Relaxed structures from a DFT study of N on O's site next to Zn on Ga's site in InGaZnO4 (P2/m); Ga and Zn ordered in rows, on the O site with 1 Ga and 3 In at a mean 2.15 Å

They can include metastable forms, forms that only their symmetry keeps from distorting, and reference structures, such as a clean host or a free molecule. Many lattices were held, and may come from another functional. Learned potentials proposed many of the starting structures, and made any amorphous part.

A supercell with the defect (23 Ga, 24 In, 1 N, 95 O and 25 Zn atoms, charge +3, net moment 1 μB), relaxed in HSE06:
168
Lattice="-6.6269 -7.6318 8.5523 -6.6422 7.5823 -8.6074 -3.3892 -9.5682 -8.6349" pbc="T T T"
O -9.984 -1.951 -14.88
Ga -8.346 -2.922 -14.742
O -13.372 -5.842 -12.777
O -6.697 -5.745 -12.838
O -8.347 -2.93 -12.8
O -10.01 -0.031 -12.796
O -9.985 -5.786 -12.692
O -8.286 2.852 -12.64
O -11.669 -2.932 -12.534
In -11.655 -4.9 -11.689
In -8.355 -4.829 -11.673
In -9.963 -1.975 -11.696
In -6.707 -1.954 -11.677
In -8.316 0.914 -11.647
O -11.697 -6.8 -10.701
O -6.698 -3.877 -10.69
O -8.36 -1.011 -10.675
O -8.332 -6.759 -10.599
O -10.007 -3.885 -10.551
Zn -4.997 -6.697 -8.775
Zn -11.678 -6.758 -8.718
Ga -8.423 -6.725 -8.687
Zn -6.687 -3.865 -8.706
Zn -8.34 -1 -8.691
Ga -13.346 -9.628 -8.619
Ga -15.008 -6.816 -8.582
Zn -13.331 -3.968 -8.598
Ga -10.013 -3.88 -8.62
Ga -11.623 -0.994 -8.567
Ga -5.061 -0.983 -8.55
Ga -6.701 1.877 -8.552
O -6.765 -7.756 -8.403
O -13.379 -7.748 -8.403
O -9.977 -7.676 -8.359
O -8.399 -4.857 -8.447
O -4.964 -4.78 -8.368
O -10.049 -1.995 -8.418
O -6.756 3.774 -8.366
O -11.601 -4.827 -8.306
O -6.648 -1.936 -8.278
O -8.286 0.927 -8.282
O -13.371 -9.643 -6.475
O -15.019 -6.764 -6.482
O -8.445 -6.708 -6.502
O -10.04 -3.875 -6.462
O -3.384 -3.862 -6.471
O -11.768 -1.073 -6.538
O -5.044 -1.03 -6.453
Zn -8.465 -10.577 -6.443
Zn -6.665 -7.425 -6.414
O -13.261 -3.795 -6.437
O -6.603 -3.842 -6.353
O -6.722 1.857 -6.438
O -8.378 4.723 -6.368
O -10.015 -9.503 -6.301
O -11.597 -6.683 -6.33
O -4.94 -6.615 -6.319
O -8.281 -0.969 -6.338
O -9.923 1.884 -6.324
O -4.925 4.768 -6.325
Ga -11.627 -4.808 -6.156
Ga -6.669 -1.948 -6.174
Zn -11.661 -10.541 -6.08
Zn -13.301 -7.699 -6.098
Ga -10.008 -7.665 -6.131
Ga -3.353 -7.638 -6.124
Zn -8.344 -4.785 -6.073
Ga -4.982 -4.752 -6.122
Zn -9.992 -1.946 -6.068
Zn -3.333 -1.93 -6.075
Ga -8.308 0.91 -6.137
Zn -5.001 0.937 -6.102
Zn -6.643 3.783 -6.038
Zn -4.983 -10.554 -5.902
O -6.863 -9.446 -5.782
N -7.21 -9.068 -4.532
O -6.853 -7.786 -4.352
O -10.012 -7.663 -4.163
O -11.68 -4.776 -4.219
O -4.997 -4.802 -4.182
O -6.673 -1.973 -4.236
O -8.307 0.889 -4.2
O -9.979 -13.409 -4.068
O -11.599 -10.5 -4.073
O -13.298 -7.661 -4.111
O -8.311 -4.824 -4.083
O -13.28 -1.978 -4.147
O -9.988 -1.93 -4.087
O -3.294 -1.924 -4.107
O -11.614 0.861 -4.08
O -4.98 0.938 -4.126
In -5.016 -0.994 -3.183
In -3.325 1.911 -3.201
In -11.668 -12.444 -3.141
In -11.69 -6.677 -3.111
In -6.668 -3.853 -3.09
In -9.994 -3.84 -3.097
In -8.309 -1.013 -3.096
In -9.941 1.795 -3.073
In -6.634 1.853 -3.084
In -8.412 -6.682 -3.03
In -4.9 -6.625 -3.025
In -13.303 -3.861 -2.99
In -3.318 -3.796 -3.041
In -11.615 -1.005 -2.989
In -8.364 -12.661 -2.934
In -10.119 -9.486 -2.944
In -6.526 -9.668 -2.442
O -11.719 -14.392 -2.169
O -6.764 -11.666 -2.058
O -9.905 -11.44 -2.055
O -8.361 -8.644 -2.126
O -10.054 -5.745 -2.07
O -5.019 -2.879 -2.106
O -6.645 -0.072 -2.111
O -3.322 0.011 -2.091
O -4.891 -8.469 -1.974
O -6.653 -5.849 -2.035
O -3.307 -5.685 -2.024
O -11.646 -2.923 -2.039
O -8.311 -2.913 -1.981
O -8.381 -14.5 -1.921
O -11.725 -8.57 -1.937
O -13.306 -5.758 -1.946
O -1.701 -2.802 -1.87
O -9.943 -0.068 -1.93
Ga -3.331 0 -0.272
O -6.57 -9.557 -0.181
Zn -8.333 -8.615 -0.06
Zn -9.996 -5.737 -0.088
Zn -11.634 -2.895 -0.053
Zn -4.986 -2.885 -0.132
Zn -6.659 -0.014 -0.14
Ga -9.996 -11.489 -0.043
Ga -6.657 -5.757 -0.024
Zn -3.324 -5.701 -0.031
Ga -8.302 -2.899 -0.033
Zn -0.046 -0.011 -0.006
O -8.421 -12.506 0.112
O -10.055 -9.604 0.095
O -6.69 -3.882 0.108
Ga -1.723 -2.828 0.079
O -11.705 -6.728 0.204
O -8.267 -6.674 0.242
O -5.044 -6.703 0.18
O -8.335 -1.026 0.179
O -4.862 -0.892 0.221
O -9.995 -15.284 0.316
O -9.903 -3.805 0.302
O -11.59 -0.943 0.307
O -3.307 -3.764 0.355
O -1.842 -0.914 0.369
O -8.192 -8.611 2.142
O -6.682 -5.764 2.112
O -8.298 -2.909 2.149
O -9.88 -5.716 2.236
Ga -8.273 -6.69 2.392
Ga -9.917 -3.818 2.406
O -4.932 -2.879 2.373
Zn -4.992 -6.686 2.548
Ga -3.335 -3.818 2.518
Zn -8.326 -12.42 2.555
Ga -6.645 -9.561 2.614
Zn -6.623 -3.843 2.567
O -8.274 -6.731 4.322
In -8.299 -8.603 5.469
In -6.655 -5.799 5.508
O -6.704 -7.675 6.561
